Relaxed structures from a DFT study of F on O's site in amorphous In-Ga oxide (In:Ga = 2:1)

They can include metastable forms and reference structures, such as a clean host or a free molecule. Learned potentials proposed many of the starting structures, and made any amorphous part.

A periodic cell (FGa24In48O107, charge +1), relaxed in r2SCAN:
180
Lattice="13.2038 0 0 0 13.2038 0 0 0 13.2038" pbc="T T T"
O 2.901 7.379 0.012
O 12.131 0.383 0.06
O 11.032 3.019 0.114
In 4.059 5.545 0.09
O 0.021 5.745 0.133
In 2.445 1.38 0.192
O 8.923 0.624 0.423
In 5.61 2.436 0.368
In 7.58 5.408 0.364
O 9.911 5.477 0.39
Ga 4.688 10.903 0.499
O 8.263 7.445 0.609
O 2.918 10.338 0.692
O 5.681 4.407 0.793
In 12.404 10.167 0.86
Ga 12.342 2.001 1.034
O 8.266 3.458 1.099
In 10.297 7.425 1.07
In 10.485 12.642 1.084
O 12.141 8.216 1.238
Ga 1.826 11.77 1.151
Ga 2.882 8.631 1.364
O 6.339 0.804 1.479
O 3.898 2.184 1.719
O 2.443 0.074 2.024
O 6.393 6.536 2.013
In 0.011 6.582 1.999
In 10.056 4.191 2.14
O 3.614 5.123 2.188
O 7.293 9.416 2.195
O 0.581 11.039 2.261
O 11.066 10.961 2.294
O 5.017 11.326 2.271
O 11.821 0.647 2.495
O 1.458 8.137 2.473
In 8.074 1.12 2.628
O 11.984 3.169 2.606
O 11.309 5.949 2.598
In 4.726 0.124 2.746
O 8.893 12.439 2.651
Ga 3.087 3.446 2.83
Ga 5.504 5.179 2.803
Ga 7.769 7.504 2.792
O 4.07 8.432 2.779
In 9.095 10.397 2.911
O 9.535 8.236 2.984
O 1.518 2.554 3.241
O 8.676 5.704 3.337
O 9.473 2.427 3.446
O 1.194 5.526 3.374
In 5.612 9.703 3.476
In 2.894 6.79 3.632
In 12.394 12.12 3.628
Ga 1.991 0.831 3.722
O 6.571 3.946 3.655
Ga 11.127 1.717 3.896
In 0.825 9.328 4.117
O 6.322 0.673 4.153
In 0.097 3.922 4.17
O 4.664 5.983 4.378
In 10.496 6.615 4.42
O 3.541 0.209 4.508
O 3.873 3.274 4.482
O 6.808 8.1 4.553
Ga 8.007 4.609 4.801
O 12.272 7.98 4.831
O 0.785 13.182 4.781
O 9.665 10.44 4.937
O 12.583 10.543 4.905
O 11.196 0.061 5.008
In 5.776 2.52 4.953
O 6.604 10.932 4.971
O 2.42 10.308 5.079
O 12.117 2.519 5.309
O 12.113 5.296 5.296
O 1.937 7.726 5.301
Ga 11.198 9.379 5.529
Ga 5.698 6.859 5.602
Ga 6.795 12.682 5.569
O 9.571 5.087 5.684
O 8.406 0.336 5.887
O 7.587 3.041 5.9
In 7.922 9.455 5.88
O 9.716 7.998 6.002
F 4.683 8.472 6
O 1.396 4.486 6.065
O 7.107 5.773 6.138
In 0.324 6.577 6.068
In 2.457 12.177 6.116
In 3.431 4.263 6.276
In 9.96 12.177 6.33
In 12.684 0.719 6.472
Ga 2.9 9.081 6.457
In 11.055 3.98 6.7
O 4.965 2.884 6.928
O 4.657 5.829 7.011
Ga 8.4 1.846 7.112
O 11.193 10.246 7.184
O 5.937 13.107 7.203
O 8.437 11.047 7.287
O 3.03 0.599 7.395
In 8.802 6.602 7.386
O 3.274 10.647 7.45
O 10.169 2.267 7.497
O 0.736 12.354 7.463
Ga 4.689 1.18 7.729
O 0.547 1.948 7.783
Ga 0.967 3.721 7.818
In 6.244 4.511 7.823
O 7.658 8.462 7.785
O 13.097 7.306 7.932
O 2.613 7.981 7.93
O 11.289 12.945 7.878
O 12.594 4.524 8.082
O 10.072 5.147 8.255
O 2.632 4.256 8.483
In 9.663 9.604 8.465
O 8.354 0.579 8.645
O 7.544 3.09 8.563
In 12.527 11.235 8.58
In 3.76 6.415 8.822
In 7.202 11.956 8.777
In 1.552 0.488 8.982
O 7.466 5.863 8.973
O 10.076 7.687 9.143
Ga 1.153 8.023 9.145
O 5.722 10.445 9.075
Ga 3.903 10.691 9.139
In 11.77 6.122 9.173
In 10.437 1.156 9.31
Ga 6.798 8.91 9.428
O 4.915 1.713 9.519
O 0.597 9.747 9.574
O 5.039 4.864 9.721
O 5.331 7.686 9.713
In 8.87 4.456 9.846
O 8.229 10.325 9.891
O 11.086 10.329 9.93
O 3.115 12.329 9.883
In 7.175 1.698 10.058
In 3.573 3.359 10.334
O 2.446 7.066 10.349
O 0.141 12.387 10.333
O 1.877 2.023 10.439
O 12.159 1.589 10.593
O 9.277 2.551 10.605
Ga 6.373 6.156 10.603
O 13.021 7.205 10.565
O 6.569 12.889 10.617
O 3.277 9.87 10.671
O 10.359 5.738 10.883
Ga 9.452 7.422 10.899
O 10.229 12.944 10.875
In 4.512 0.144 11.023
O 13.062 4.387 10.985
O 7.638 7.917 10.977
In 12.244 9.054 11.137
In 1.618 11.077 11.176
Ga 0.307 2.626 11.252
In 9.625 10.974 11.373
O 7.564 4.97 11.506
In 4.094 8.191 11.525
Ga 11.996 13.111 11.5
In 1.236 5.932 11.677
O 2.84 4.562 11.941
O 7.005 1.831 12.134
O 4.067 1.907 12.142
O 10.362 8.514 12.081
O 5.402 6.632 12.158
In 11.551 4.867 12.428
O 0.472 9.843 12.435
In 9.085 2.45 12.667
O 11.189 11.259 12.732
O 1.931 12.6 12.71
In 7.156 12.887 12.828
O 5.308 9.418 12.866
O 8.099 10.988 12.853
O 5.032 12.466 12.865
In 7.299 9.051 13.068
O 0.683 2.436 13.163

A periodic cell (FGa24In48O107, charge +1), relaxed in HSE06:
180
Lattice="13.2038 0 0 0 13.2038 0 0 0 13.2038" pbc="T T T"
O 12.081 0.428 0.042
O 2.934 7.403 0.018
In 7.265 9.121 0.044
O 11.028 3.057 0.12
In 4.053 5.552 0.061
O 0.026 5.773 0.121
In 2.452 1.384 0.199
O 8.378 7.48 0.206
In 7.626 5.454 0.31
O 8.914 0.642 0.443
In 5.613 2.463 0.383
O 9.943 5.496 0.445
Ga 4.663 10.932 0.501
O 2.908 10.359 0.72
O 5.696 4.447 0.787
In 12.381 10.148 0.823
Ga 12.335 2.012 1.02
O 8.287 3.522 1.072
In 10.248 7.425 1.132
Ga 1.802 11.79 1.136
In 10.481 12.653 1.074
O 12.093 8.204 1.224
Ga 2.88 8.646 1.371
O 6.336 0.839 1.504
O 3.903 2.198 1.733
O 2.431 0.088 2.013
O 6.574 6.55 1.968
In 13.198 6.581 1.992
In 10.08 4.168 2.13
O 3.638 5.134 2.17
O 7.3 9.402 2.231
O 0.537 11.058 2.202
O 11.039 10.955 2.251
O 5.03 11.348 2.271
O 11.82 0.631 2.489
O 1.45 8.134 2.473
In 8.071 1.087 2.645
O 11.997 3.153 2.605
O 11.313 5.933 2.648
O 8.883 12.425 2.643
Ga 5.57 5.216 2.737
In 4.731 0.137 2.76
O 4.067 8.461 2.785
Ga 3.111 3.466 2.851
In 9.104 10.403 2.919
Ga 7.782 7.458 3.031
O 9.502 8.239 2.962
O 1.55 2.568 3.286
O 9.483 2.4 3.404
O 1.188 5.522 3.361
O 8.697 5.742 3.455
In 5.606 9.725 3.474
In 2.903 6.773 3.615
In 12.389 12.101 3.601
Ga 1.98 0.824 3.716
O 6.588 3.984 3.663
Ga 11.131 1.695 3.888
In 0.817 9.277 4.143
O 6.309 0.685 4.18
In 0.097 3.912 4.175
O 4.738 6.068 4.272
O 3.524 0.189 4.495
O 3.897 3.329 4.505
In 10.54 6.551 4.49
O 6.811 8.11 4.593
O 12.544 10.493 4.825
O 0.777 13.163 4.766
In 5.787 2.552 4.942
Ga 8.009 4.606 4.859
O 12.279 7.947 4.871
O 9.64 10.419 4.939
O 11.198 0.033 4.996
O 6.588 10.933 4.982
O 2.373 10.288 5.117
O 12.102 2.502 5.304
O 12.133 5.262 5.338
O 1.947 7.695 5.284
Ga 11.181 9.351 5.528
Ga 5.676 6.823 5.623
Ga 6.785 12.685 5.591
O 9.582 5.051 5.743
O 8.402 0.323 5.91
O 7.589 3.021 5.899
In 7.915 9.479 5.905
O 9.717 7.968 5.984
F 4.687 8.444 6.027
O 1.381 4.463 6.085
In 0.351 6.552 6.076
In 2.457 12.165 6.124
O 7.097 5.767 6.163
In 3.394 4.173 6.347
In 9.963 12.173 6.329
In 12.686 0.703 6.454
Ga 2.905 9.072 6.469
In 11.056 3.957 6.746
O 4.974 2.848 6.929
O 4.617 5.779 6.976
Ga 8.392 1.839 7.135
O 11.197 10.245 7.161
O 5.944 13.089 7.228
O 8.454 11.051 7.301
O 3.041 0.574 7.402
In 8.799 6.611 7.414
O 10.155 2.263 7.532
O 3.294 10.637 7.455
O 0.743 12.35 7.455
Ga 4.699 1.157 7.748
O 0.55 1.921 7.762
Ga 0.929 3.699 7.833
In 6.221 4.491 7.843
O 7.65 8.466 7.755
O 13.107 7.258 7.932
O 2.598 7.951 7.908
O 11.293 12.949 7.854
O 12.566 4.493 8.137
O 10.064 5.152 8.29
O 2.608 4.205 8.479
In 9.687 9.619 8.475
O 7.526 3.074 8.57
In 12.537 11.245 8.559
O 8.349 0.579 8.667
In 3.773 6.426 8.81
In 7.232 11.954 8.811
O 7.447 5.831 8.941
In 1.557 0.484 8.978
O 10.066 7.697 9.133
Ga 1.153 7.998 9.135
O 5.741 10.458 9.086
Ga 3.923 10.705 9.145
In 11.741 6.139 9.176
In 10.428 1.133 9.323
Ga 6.798 8.907 9.396
O 4.905 1.717 9.532
O 0.607 9.732 9.54
O 5.011 4.868 9.692
O 5.289 7.703 9.676
In 8.86 4.466 9.861
O 8.255 10.33 9.888
O 11.119 10.371 9.885
O 3.138 12.337 9.893
In 7.181 1.705 10.076
In 3.558 3.359 10.325
O 2.433 7.049 10.332
O 0.154 12.38 10.325
O 1.863 2.025 10.427
O 12.15 1.558 10.589
O 9.265 2.562 10.623
Ga 6.395 6.208 10.577
O 13.011 7.194 10.552
O 6.568 12.911 10.627
O 3.28 9.878 10.672
O 7.602 7.865 10.816
O 10.337 5.784 10.918
Ga 9.42 7.472 10.928
O 10.213 12.911 10.863
In 4.517 0.163 11.036
O 13.051 4.364 11.018
In 12.269 9.07 11.066
In 1.621 11.082 11.168
Ga 0.289 2.599 11.255
In 9.648 10.909 11.391
O 7.541 4.969 11.481
In 4.1 8.203 11.518
Ga 11.972 13.073 11.5
In 1.223 5.912 11.65
O 2.838 4.571 11.927
O 10.372 8.675 11.953
O 5.377 6.636 12.118
O 6.998 1.84 12.151
O 4.066 1.916 12.161
In 11.548 4.902 12.431
O 0.455 9.854 12.402
In 9.086 2.456 12.68
O 11.22 11.312 12.715
O 1.942 12.608 12.699
In 7.164 12.902 12.822
O 5.301 9.439 12.894
O 8.102 11.011 12.867
O 5.051 12.479 12.865
O 0.689 2.415 13.162

A periodic cell (FGa24In48O107, charge -1), relaxed in r2SCAN:
180
Lattice="13.2038 0 0 0 13.2038 0 0 0 13.2038" pbc="T T T"
In 4.082 5.555 0.039
O 12.05 0.402 0.068
In 2.409 1.491 0.144
O 11.01 3.069 0.082
O 0.065 5.752 0.179
In 7.125 9.085 0.181
In 7.681 5.437 0.307
In 5.482 2.495 0.371
O 8.856 0.645 0.496
Ga 4.622 10.887 0.494
O 10.063 5.644 0.636
O 2.836 10.383 0.632
O 5.774 4.468 0.762
In 10.185 7.695 0.886
In 12.406 10.169 0.874
Ga 12.282 2.009 1.018
O 8.37 3.556 1.107
Ga 1.835 11.876 1.141
In 10.435 12.627 1.117
Ga 2.769 8.613 1.175
O 12.096 8.202 1.271
O 6.208 0.911 1.549
O 3.611 2.614 1.489
O 2.551 0.149 2.024
O 6.747 6.543 1.954
In 0.036 6.594 2.024
O 3.785 5.34 2.122
In 10.1 4.234 2.238
O 0.547 11.149 2.201
O 5.057 11.273 2.241
O 7.21 9.359 2.308
O 11.02 10.939 2.309
O 1.419 8.168 2.414
O 4.124 8.332 2.369
O 11.734 0.607 2.507
In 8.034 1.147 2.647
O 11.949 3.081 2.602
Ga 5.643 5.259 2.728
O 8.85 12.461 2.689
In 4.753 -0.001 2.842
Ga 2.858 3.78 2.788
O 9.531 8.279 2.823
O 11.676 5.638 2.988
In 9.006 10.432 2.973
Ga 7.872 7.441 3.113
O 1.469 5.356 3.232
O 1.446 2.645 3.304
O 9.434 2.443 3.492
O 8.845 5.747 3.503
In 3.051 6.891 3.529
O 6.674 3.998 3.639
In 5.421 9.645 3.62
In 12.39 12.14 3.632
Ga 2.017 0.969 3.707
Ga 11.109 1.733 3.906
In 0.865 9.387 4.099
O 6.37 0.679 4.183
In 13.201 4.081 4.175
O 3.907 3.47 4.327
O 4.889 6.194 4.253
O 3.585 0.421 4.526
In 10.702 6.513 4.614
O 6.96 8.048 4.679
O 2.426 10.669 4.703
O 0.796 0.078 4.757
In 5.742 2.561 4.844
Ga 8.105 4.54 4.869
O 12.438 8.015 4.864
O 12.609 10.585 4.926
O 6.832 11.005 4.892
O 11.206 0.08 5.038
O 9.726 10.391 4.955
O 2.196 7.973 5.149
O 12.081 2.587 5.313
O 12.313 5.424 5.612
Ga 11.274 9.353 5.566
Ga 6.89 12.699 5.596
O 9.718 4.899 5.704
Ga 5.786 6.797 5.706
Ga 3.558 9.434 5.655
O 8.481 0.36 5.942
O 7.535 3.016 5.938
In 7.961 9.495 5.903
O 9.834 7.921 6.008
O 1.397 4.406 6.102
In 2.372 12.246 6.073
O 7.226 5.724 6.175
In 3.389 4.085 6.256
In 0.571 6.77 6.301
In 10.005 12.15 6.361
In 12.669 0.758 6.471
F 4.99 8.193 6.659
O 4.949 2.745 6.837
In 11.17 3.961 6.846
O 4.682 5.598 6.928
Ga 8.415 1.85 7.155
O 11.191 10.246 7.202
O 3.286 10.518 7.217
O 5.955 13.018 7.21
O 8.484 11.047 7.331
O 3.007 0.575 7.395
In 8.819 6.607 7.447
O 0.723 12.36 7.463
O 10.18 2.266 7.577
Ga 4.701 1.091 7.695
O 2.115 7.213 7.724
O 7.717 8.468 7.75
O 0.508 1.949 7.808
In 6.252 4.4 7.776
Ga 0.966 3.724 7.854
O 11.306 12.942 7.902
O 12.731 7.512 7.969
O 12.631 4.526 8.29
O 10.066 5.134 8.318
O 2.665 4.11 8.502
In 9.675 9.592 8.529
O 7.54 3.028 8.589
In 12.546 11.209 8.572
O 8.343 0.552 8.69
In 3.68 6.263 8.716
In 7.226 11.922 8.821
O 7.43 5.776 8.916
In 1.52 0.491 8.998
O 5.706 10.418 8.978
Ga 3.871 10.642 8.952
Ga 1.036 7.907 9.103
In 11.677 6.178 9.245
O 9.988 7.679 9.254
Ga 6.696 8.832 9.302
In 10.408 1.107 9.352
O 4.918 1.635 9.485
O 5.196 7.625 9.549
O 0.636 9.701 9.541
O 5.03 4.799 9.697
O 3.107 12.286 9.785
In 8.846 4.441 9.878
O 8.229 10.332 9.931
O 11.104 10.373 9.939
In 7.151 1.667 10.104
In 3.579 3.299 10.338
O 2.444 7.059 10.3
O 0.137 12.349 10.352
O 1.827 2.001 10.475
Ga 6.342 6.151 10.524
O 3.281 9.865 10.535
O 12.136 1.539 10.595
O 9.245 2.529 10.637
O 13.014 7.181 10.611
O 7.484 7.828 10.697
O 6.562 12.856 10.661
O 10.182 12.912 10.932
In 4.484 0.071 10.998
O 10.271 5.775 11.012
Ga 9.274 7.453 11.041
O 13.044 4.408 11.057
In 12.27 9.073 11.085
Ga 0.238 2.635 11.25
In 1.648 11.056 11.163
In 4.059 8.16 11.382
In 9.588 10.914 11.439
O 7.526 4.945 11.479
Ga 11.965 13.058 11.523
In 1.279 5.955 11.709
O 2.85 4.529 11.934
O 10.378 8.641 12.015
O 4.07 1.865 12.069
O 5.367 6.654 12.081
O 6.964 1.839 12.192
O 0.464 9.844 12.425
In 11.558 4.939 12.495
In 9.068 2.448 12.696
O 1.927 12.668 12.68
O 5.224 9.436 12.786
O 11.188 11.271 12.754
O 5 12.459 12.873
In 7.105 12.891 12.866
O 2.772 7.351 13.038
O 8.06 10.981 12.967
O 0.6 2.446 13.148
O 8.337 7.478 13.106

A periodic cell (FGa24In48O107, charge -1), relaxed in HSE06:
180
Lattice="13.2038 0 0 0 13.2038 0 0 0 13.2038" pbc="T T T"
O 12.031 0.359 0.044
O 11.023 3.048 0.012
In 4.084 5.564 0.048
In 2.404 1.486 0.167
O 0.068 5.771 0.157
In 7.124 9.11 0.232
In 7.661 5.471 0.284
In 5.456 2.498 0.387
O 8.839 0.653 0.498
Ga 4.61 10.888 0.493
O 10.129 5.662 0.622
O 2.827 10.378 0.64
O 5.774 4.468 0.752
In 10.197 7.703 0.834
In 12.382 10.176 0.902
Ga 12.251 1.986 0.988
O 8.405 3.644 1.075
Ga 1.83 11.877 1.132
In 10.413 12.617 1.129
Ga 2.756 8.612 1.194
O 12.098 8.208 1.266
O 3.584 2.638 1.489
O 6.179 0.927 1.578
O 2.542 0.153 2.019
O 6.761 6.548 1.959
In 0.035 6.595 2.002
O 3.809 5.344 2.132
O 0.533 11.173 2.176
O 5.018 11.276 2.247
In 10.093 4.271 2.251
O 7.181 9.389 2.341
O 1.407 8.159 2.431
O 4.108 8.325 2.378
O 11.03 10.964 2.363
O 11.739 0.599 2.488
O 11.916 3.079 2.568
O 8.802 12.407 2.649
In 8.011 1.082 2.66
Ga 5.66 5.275 2.734
O 9.511 8.321 2.728
Ga 2.853 3.789 2.808
In 4.747 13.191 2.867
O 11.717 5.628 3.005
In 9.037 10.408 2.986
Ga 7.891 7.459 3.112
O 1.483 5.332 3.215
O 1.45 2.641 3.337
O 9.418 2.376 3.415
O 8.861 5.804 3.514
In 3.067 6.88 3.533
In 5.393 9.645 3.622
In 12.396 12.126 3.635
Ga 2.002 0.953 3.709
O 6.688 4.017 3.658
Ga 11.099 1.726 3.878
In 13.181 4.072 4.141
In 0.841 9.331 4.149
O 6.35 0.702 4.209
O 3.916 3.481 4.342
O 4.917 6.207 4.26
O 3.56 0.384 4.52
In 10.739 6.433 4.658
O 7.003 8.063 4.692
O 0.79 0.052 4.758
O 2.361 10.635 4.755
In 5.747 2.589 4.856
Ga 8.124 4.537 4.865
O 12.455 7.98 4.909
O 12.561 10.538 4.896
O 6.768 11.052 4.946
O 11.2 0.059 5.027
O 9.675 10.342 4.99
O 2.204 7.93 5.151
O 12.104 2.545 5.282
O 9.851 4.616 5.442
O 12.355 5.382 5.63
Ga 11.253 9.304 5.59
Ga 3.574 9.442 5.643
Ga 6.871 12.737 5.633
Ga 5.844 6.798 5.696
In 7.881 9.565 5.924
O 8.477 0.372 5.963
O 7.502 3.038 5.984
O 9.887 7.833 6.012
O 1.433 4.449 6.13
In 2.363 12.224 6.086
O 7.312 5.742 6.177
In 3.408 4.106 6.269
In 0.615 6.734 6.303
In 10.002 12.149 6.353
In 12.675 0.743 6.451
F 5.059 8.172 6.67
O 4.933 2.744 6.841
In 11.181 3.918 6.83
O 4.728 5.589 6.93
Ga 8.403 1.858 7.175
O 11.182 10.237 7.211
O 3.316 10.518 7.224
O 5.964 13.056 7.251
O 3.02 0.535 7.405
O 8.485 11.085 7.352
In 8.798 6.7 7.509
O 0.716 12.355 7.469
O 10.159 2.277 7.613
Ga 4.691 1.108 7.719
O 2.144 7.216 7.738
O 0.543 1.942 7.758
In 6.274 4.402 7.769
O 7.718 8.533 7.757
Ga 0.969 3.725 7.851
O 11.302 12.945 7.886
O 12.769 7.464 7.958
O 10.039 5.159 8.22
O 12.604 4.468 8.304
O 2.661 4.121 8.515
In 9.673 9.636 8.549
O 7.527 3.036 8.617
In 12.538 11.214 8.577
O 8.332 0.571 8.719
In 3.703 6.274 8.719
In 7.224 11.946 8.844
O 7.429 5.78 8.909
In 1.53 0.497 8.979
O 5.711 10.441 9.011
Ga 3.873 10.653 8.966
Ga 1.046 7.9 9.103
In 11.677 6.165 9.197
O 9.988 7.696 9.217
Ga 6.685 8.852 9.316
In 10.391 1.106 9.351
O 4.902 1.658 9.506
O 0.624 9.696 9.533
O 5.195 7.644 9.564
O 5.031 4.814 9.691
In 8.857 4.438 9.841
O 3.115 12.292 9.803
O 8.242 10.366 9.941
O 11.112 10.374 9.956
In 7.142 1.688 10.13
In 3.573 3.319 10.337
O 2.452 7.06 10.308
O 0.149 12.367 10.338
O 1.83 2.012 10.442
Ga 6.344 6.159 10.521
O 3.269 9.867 10.543
O 12.145 1.573 10.555
O 13.013 7.174 10.586
O 9.224 2.538 10.652
O 7.504 7.823 10.662
O 6.547 12.89 10.666
O 10.291 5.751 10.947
O 10.232 12.899 10.916
In 4.473 0.089 11.014
Ga 9.285 7.434 11.001
O 13.072 4.412 11.065
In 12.275 9.057 11.077
Ga 0.257 2.644 11.239
In 1.639 11.064 11.159
In 4.055 8.166 11.395
In 9.583 10.929 11.448
O 7.558 4.985 11.459
Ga 11.997 13.128 11.48
In 1.286 5.956 11.698
O 2.865 4.547 11.934
O 10.399 8.577 11.98
O 4.05 1.865 12.088
O 5.356 6.651 12.073
O 6.947 1.853 12.214
O 0.405 9.912 12.412
In 11.569 4.932 12.473
In 9.055 2.466 12.714
O 1.943 12.667 12.676
O 5.228 9.429 12.81
O 8.008 10.991 12.93
O 11.045 11.188 12.868
O 5.006 12.451 12.867
In 7.092 12.901 12.862
O 2.781 7.361 13.048
O 0.59 2.399 13.132
O 8.32 7.502 13.109
